Relaxed surfaces of Ta2C (P-3m1)

Miller indices refer to the conventional cell with roughly a = 3.1 Å, c = 4.9 Å. A slab's termination, or an adsorbate's site, needn't be the most stable one. Unless it was free, the lattice is the bulk crystal's, which may come from another functional.

A (01-16) slab (14 C and 28 Ta atoms), relaxed in r2SCAN:
42
Lattice="3.1095 0 0 0 16.8958 0 0 0 27.0089" pbc="T T F"
Ta 1.555 1.206 7.616
Ta 0 3.796 8.299
C 0 16.819 8.371
Ta 1.555 6.379 9.06
C 1.555 2.607 9.209
Ta 1.555 15.75 9.422
Ta 0 8.959 9.835
C 0 5.175 9.957
Ta 0 1.393 10.143
Ta 1.555 11.559 10.613
C 1.555 7.747 10.73
Ta 1.555 3.951 10.896
Ta 0 14.094 11.359
C 0 10.324 11.504
Ta 0 6.521 11.665
Ta 1.555 16.68 12.171
C 1.555 12.866 12.311
Ta 1.555 9.089 12.439
Ta 0 2.362 12.996
C 0 15.445 13.093
Ta 0 11.644 13.231
Ta 1.555 4.938 13.778
C 1.555 1.137 13.916
Ta 1.555 14.22 14.013
Ta 0 7.493 14.57
C 0 3.716 14.698
Ta 0 16.798 14.837
Ta 1.555 10.061 15.344
C 1.555 6.258 15.505
Ta 1.555 2.488 15.65
Ta 0 12.631 16.113
C 0 8.835 16.279
Ta 0 5.023 16.396
Ta 1.555 15.188 16.866
C 1.555 11.407 17.052
Ta 1.555 7.622 17.174
Ta 0 0.831 17.587
C 0 13.974 17.8
Ta 0 10.202 17.949
C 1.555 16.658 18.638
Ta 1.555 12.785 18.71
Ta 0 15.375 19.393

A (11-24) slab (11 C and 22 Ta atoms), relaxed in r2SCAN:
33
Lattice="5.3858 0 0 0 7.9425 0 0 0 24.5996" pbc="T T F"
C 0.168 3.162 7.523
Ta 0.889 1.177 7.603
Ta 4.562 4.983 7.72
C 2.658 1.841 8.39
Ta 1.873 3.846 8.536
Ta 3.542 7.807 8.501
Ta 4.439 2.613 9.334
Ta 0.878 6.558 9.341
C 5.36 0.626 9.402
Ta 1.747 1.415 10.43
Ta 3.595 5.369 10.358
C 2.683 7.361 10.378
Ta 4.493 0.213 11.316
Ta 0.896 4.136 11.3
C 0.005 6.149 11.332
Ta 3.584 2.94 12.286
C 2.693 4.929 12.3
Ta 1.802 6.917 12.313
Ta 0.893 1.702 13.283
C 5.381 3.708 13.268
Ta 4.49 5.722 13.3
Ta 3.639 0.5 14.17
C 2.703 2.496 14.222
Ta 1.791 4.489 14.241
C 0.026 1.289 15.197
Ta 4.508 3.3 15.258
Ta 0.947 7.245 15.266
Ta 1.844 2.051 16.099
Ta 3.513 6.011 16.064
C 2.728 0.074 16.209
Ta 0.824 4.875 16.88
Ta 4.497 0.738 16.997
C 5.218 6.695 17.076

A (02-25) slab (13 C and 26 Ta atoms), relaxed in r2SCAN:
39
Lattice="3.1095 0 0 -1.5547 16.701 0 0 0 25.4182" pbc="T T F"
Ta 1.555 1.404 7.593
C 1.555 16.643 7.879
Ta 0 10.868 8.398
Ta 0 15.294 8.541
C 1.555 9.393 8.665
Ta 0 3.66 9.089
Ta 0 8.012 9.293
C 1.555 2.221 9.546
Ta 1.555 13.065 9.814
Ta 0 0.756 10.04
C 0 11.6 10.349
Ta 1.555 5.846 10.609
Ta 1.555 10.14 10.841
C 0 4.365 11.107
Ta 0 15.252 11.428
Ta 1.555 2.903 11.584
C 1.555 13.784 11.898
Ta 0 7.979 12.249
Ta 0 12.319 12.366
C 1.555 6.513 12.709
Ta 0 0.707 13.052
Ta 0 5.047 13.169
C 0 15.943 13.52
Ta 1.555 10.123 13.835
Ta 1.555 14.476 13.99
C 0 8.661 14.311
Ta 1.555 2.886 14.578
Ta 1.555 7.181 14.81
C 0 1.426 15.069
Ta 0 12.27 15.378
Ta 0 16.662 15.604
C 1.555 10.805 15.872
Ta 0 5.014 16.125
Ta 0 9.367 16.33
C 1.555 3.633 16.753
Ta 1.555 14.433 16.877
Ta 0 2.158 17.021
C 0 13.085 17.539
Ta 1.555 11.623 17.825

A (12-34) slab (14 C and 28 Ta atoms), relaxed in r2SCAN:
42
Lattice="7.3085 0 0 -3.3396 7.2063 0 0 0 25.6114" pbc="T T F"
C 1.948 5.212 7.704
Ta -0.099 4.849 7.758
Ta 4.053 5.259 8.046
C -0.007 0.082 8.412
Ta 1.816 7.163 8.396
Ta 2.143 0.149 8.809
Ta -0.152 2.128 9.078
C 1.987 2.231 9.235
Ta 4.11 2.406 9.547
Ta 1.821 4.331 9.736
C 3.978 4.546 10.045
Ta -1.177 4.667 10.314
Ta 3.776 6.64 10.633
C -1.354 6.794 10.866
Ta 0.826 6.917 11.09
Ta 1.796 1.702 11.421
C 3.964 1.838 11.618
Ta 6.133 1.984 11.881
Ta 3.778 3.963 12.133
C -1.364 4.098 12.416
Ta 0.812 4.24 12.645
Ta -1.538 6.223 12.966
C 0.638 6.365 13.196
Ta 2.804 6.5 13.478
Ta 3.789 1.273 13.73
C 5.958 1.419 13.993
Ta 0.818 1.554 14.19
Ta -1.552 3.546 14.521
C 0.628 3.669 14.746
Ta 2.806 3.823 14.979
Ta 0.451 5.796 15.298
C 2.604 5.917 15.567
Ta -2.547 6.132 15.875
Ta 5.812 0.85 16.064
C 0.626 1.025 16.376
Ta 2.766 1.129 16.533
Ta 0.471 3.108 16.802
C 2.62 3.174 17.199
Ta 4.767 3.299 17.215
Ta 2.529 5.204 17.566
C 4.634 5.25 17.908
Ta -0.627 5.613 17.853

A (01-15) slab (12 C and 24 Ta atoms), relaxed in r2SCAN:
36
Lattice="3.1095 0 0 -1.5547 14.3422 0 0 0 26.8389" pbc="T T F"
Ta 1.555 1.248 7.616
C 1.555 14.268 8.3
Ta 0 3.8 8.437
C 1.555 2.56 9.28
Ta 1.555 6.341 9.329
Ta 0 13.14 9.288
Ta 0 1.296 10.148
C 0 5.089 10.162
Ta 0 8.9 10.247
Ta 1.555 3.814 11.037
C 1.555 7.617 11.07
Ta 1.555 11.383 11.132
Ta 0 6.331 11.938
C 0 10.104 12.019
Ta 0 13.917 12.085
Ta 1.555 8.832 12.872
C 1.555 12.635 12.941
Ta 0 2.107 13.047
Ta 0 11.36 13.792
C 1.555 0.832 13.898
Ta 1.555 4.635 13.967
C 0 3.362 14.82
Ta 1.555 13.892 14.754
Ta 0 7.136 14.901
Ta 1.555 2.083 15.707
C 1.555 5.85 15.769
Ta 1.555 9.653 15.802
Ta 0 4.566 16.592
C 0 8.378 16.677
Ta 0 12.17 16.691
Ta 1.555 7.126 17.51
Ta 0 0.326 17.551
C 1.555 10.907 17.559
Ta 0 9.667 18.402
C 0 13.541 18.539
Ta 1.555 12.218 19.223

A (01-14) slab (10 C and 20 Ta atoms), relaxed in r2SCAN:
30
Lattice="3.1095 0 0 0 11.8505 0 0 0 26.5342" pbc="T T F"
Ta 1.555 1.299 7.611
C 0 11.774 8.187
Ta 0 3.784 8.619
Ta 1.555 10.574 9.087
C 1.555 2.482 9.365
Ta 1.555 6.273 9.716
Ta 0 1.153 10.136
C 0 4.938 10.439
Ta 0 8.686 10.791
Ta 1.555 3.587 11.211
C 1.555 7.342 11.574
Ta 1.555 11.134 11.937
Ta 0 6.006 12.327
C 0 9.788 12.692
Ta 0 1.729 13.091
Ta 1.555 8.45 13.443
C 1.555 0.391 13.842
Ta 1.555 4.173 14.207
Ta 0 10.896 14.597
C 0 2.837 14.96
Ta 0 6.592 15.323
Ta 1.555 1.493 15.743
C 1.555 5.241 16.095
Ta 1.555 9.026 16.398
Ta 0 3.906 16.818
C 0 7.697 17.169
Ta 0 11.455 17.447
Ta 1.555 6.395 17.915
C 1.555 10.255 18.347
Ta 0 8.88 18.923

A (11-25) slab (13 C and 26 Ta atoms), relaxed in r2SCAN:
39
Lattice="5.3858 0 0 2.6929 9.2108 0 0 0 25.3551" pbc="T T F"
Ta 0.888 0.742 7.617
C 5.569 2.722 7.753
Ta 4.588 4.506 8.136
Ta 6.227 8.558 8.374
C 2.665 1.299 8.49
Ta 1.885 3.289 8.837
Ta 3.571 7.244 9.133
C 5.349 0.002 9.348
Ta 4.45 1.974 9.493
Ta 6.272 5.907 9.914
C 5.358 7.916 10.179
Ta 1.739 0.681 10.455
Ta 3.599 4.637 10.789
C 2.692 6.608 11.01
Ta 7.171 8.605 11.215
Ta 6.284 3.313 11.6
C 5.397 5.304 11.846
Ta 4.497 7.275 12.052
Ta 3.58 2.004 12.456
C 2.693 3.988 12.678
Ta 1.806 5.971 12.899
Ta 0.889 0.7 13.304
C 5.375 2.671 13.509
Ta 4.488 4.663 13.755
Ta 6.293 8.581 14.141
C 2.694 1.367 14.346
Ta 1.786 3.339 14.566
Ta 3.647 7.295 14.9
C 0.028 0.059 15.176
Ta 4.499 2.068 15.441
Ta 6.322 6.001 15.862
C 5.423 7.973 16.007
Ta 1.815 0.732 16.222
Ta 3.501 4.686 16.518
C 2.72 6.676 16.865
Ta 7.238 8.629 16.981
Ta 6.183 3.47 17.219
C 5.202 5.254 17.602
Ta 4.498 7.233 17.739

A (11-20) slab (20 C and 40 Ta atoms), relaxed in r2SCAN:
60
Lattice="7.3085 0 0 0.6292 7.2814 0 0 0 30.4474" pbc="T T F"
C 0 0 7.51
Ta 0.41 2.059 7.6
Ta 7.528 5.222 7.6
C 1.964 1.837 8.925
C 5.974 5.444 8.925
Ta 5.821 0.29 9.074
Ta 5.612 3.32 9.088
Ta 2.325 3.961 9.088
Ta 2.117 6.991 9.074
Ta 3.476 1.522 10.444
Ta 4.462 5.76 10.444
C 3.969 3.641 10.496
C 0 0 10.589
Ta 0.45 2.133 10.608
Ta 7.487 5.149 10.608
Ta 5.789 0.32 12.133
C 2.002 1.817 12.107
Ta 5.456 3.337 12.105
Ta 2.482 3.944 12.105
C 5.935 5.465 12.107
Ta 2.149 6.961 12.133
C 0 0 13.671
Ta 3.491 1.504 13.655
Ta 0.471 2.143 13.672
C 3.969 3.641 13.674
Ta 7.466 5.138 13.672
Ta 4.447 5.778 13.655
Ta 5.798 0.316 15.224
C 1.989 1.821 15.224
Ta 5.474 3.326 15.224
Ta 2.464 3.955 15.224
C 5.949 5.46 15.224
Ta 2.14 6.966 15.224
C 0 0 16.777
Ta 3.491 1.504 16.793
Ta 0.471 2.143 16.775
C 3.969 3.641 16.774
Ta 7.466 5.138 16.775
Ta 4.447 5.778 16.793
Ta 5.789 0.32 18.315
C 2.002 1.817 18.341
Ta 5.456 3.337 18.343
Ta 2.482 3.944 18.343
C 5.935 5.465 18.341
Ta 2.149 6.961 18.315
Ta 0.45 2.133 19.839
Ta 7.487 5.149 19.839
C 0 0 19.859
Ta 3.476 1.522 20.004
C 3.969 3.641 19.952
Ta 4.462 5.76 20.004
Ta 5.821 0.29 21.373
Ta 5.612 3.32 21.359
Ta 2.325 3.961 21.359
Ta 2.117 6.991 21.373
C 1.964 1.837 21.522
C 5.974 5.444 21.522
Ta 0.41 2.059 22.847
Ta 7.528 5.222 22.847
C 0 0 22.937

A (11-22) slab (20 C and 40 Ta atoms), relaxed in r2SCAN:
60
Lattice="5.8375 0 0 0 10.7716 0 0 0 28.0581" pbc="T T F"
C 0.013 10.496 7.541
Ta 3.946 4.464 8.244
Ta 4.061 9.753 8.166
Ta 1.06 8.939 8.261
Ta 1.086 3.672 8.399
C 5.012 2.751 8.688
C 5.04 8.015 8.695
Ta 0.221 0.923 9.245
Ta 0.228 6.255 9.426
Ta 3.147 7.186 9.434
Ta 3.153 1.863 9.454
C 4.194 0.012 10.026
C 4.18 5.386 10.122
Ta 2.263 9.904 10.697
Ta 5.249 3.598 10.803
Ta 2.285 4.497 10.771
Ta 5.236 9 10.776
C 3.35 2.686 11.403
C 3.338 8.086 11.38
Ta 4.434 0.884 12.022
Ta 1.452 1.797 12.045
Ta 1.447 7.187 12.033
Ta 4.408 6.287 12.06
C 2.525 0.002 12.698
C 2.519 5.393 12.733
Ta 3.584 3.573 13.384
Ta 0.635 4.489 13.371
Ta 3.577 8.979 13.357
Ta 0.63 9.882 13.37
C 1.696 2.685 14.033
C 1.697 8.086 14.025
Ta 2.763 0.89 14.688
Ta 5.654 1.793 14.701
Ta 2.758 6.282 14.687
Ta 5.647 7.199 14.675
C 0.874 5.379 15.325
C 0.868 10.769 15.361
Ta 1.946 3.585 16.025
Ta 4.823 4.484 15.998
Ta 1.941 8.975 16.013
Ta 4.796 9.888 16.036
C 0.055 2.685 16.679
C 0.043 8.085 16.655
Ta 3.995 1.772 17.282
Ta 1.108 6.274 17.287
Ta 3.981 7.174 17.255
Ta 1.13 0.868 17.361
C 5.051 5.386 17.936
C 5.037 10.76 18.032
Ta 0.247 3.585 18.624
Ta 3.165 4.516 18.632
Ta 0.24 8.909 18.604
Ta 3.172 9.849 18.813
C 4.191 2.756 19.364
C 4.219 8.021 19.37
Ta 2.307 7.099 19.659
Ta 2.333 1.833 19.798
Ta 5.285 6.307 19.814
Ta 5.17 1.019 19.892
C 3.38 0.275 20.517

A (10-16) slab (14 C and 28 Ta atoms), relaxed in r2SCAN:
42
Lattice="3.1095 0 0 0 16.8958 0 0 0 26.4839" pbc="T T F"
Ta 0 16.295 7.595
C 0 1.388 8.229
Ta 1.555 13.703 8.308
Ta 0 3.332 8.852
C 1.555 15.751 8.956
Ta 0 11.131 9.063
Ta 1.555 0.911 9.624
C 0 13.189 9.728
Ta 1.555 8.55 9.825
Ta 0 15.255 10.413
Ta 0 5.94 10.547
C 1.555 10.612 10.478
C 0 8.042 11.227
Ta 1.555 12.684 11.175
Ta 1.555 3.362 11.343
Ta 0 10.117 11.925
C 1.555 5.463 11.994
Ta 0 0.797 12.199
Ta 1.555 7.545 12.676
C 0 2.89 12.819
Ta 1.555 15.121 13.023
Ta 0 4.978 13.461
C 1.555 0.313 13.665
Ta 0 12.554 13.808
Ta 1.555 2.406 14.285
C 0 14.636 14.49
Ta 1.555 9.982 14.559
Ta 0 16.737 15.141
Ta 0 7.415 15.309
C 1.555 12.057 15.257
Ta 1.555 14.159 15.937
C 0 9.487 16.006
Ta 1.555 4.844 16.071
Ta 0 11.549 16.659
C 1.555 6.91 16.756
Ta 0 2.292 16.859
Ta 1.555 8.968 17.421
C 0 4.348 17.528
Ta 1.555 16.768 17.632
Ta 0 6.396 18.176
C 1.555 1.816 18.255
Ta 1.555 3.804 18.889
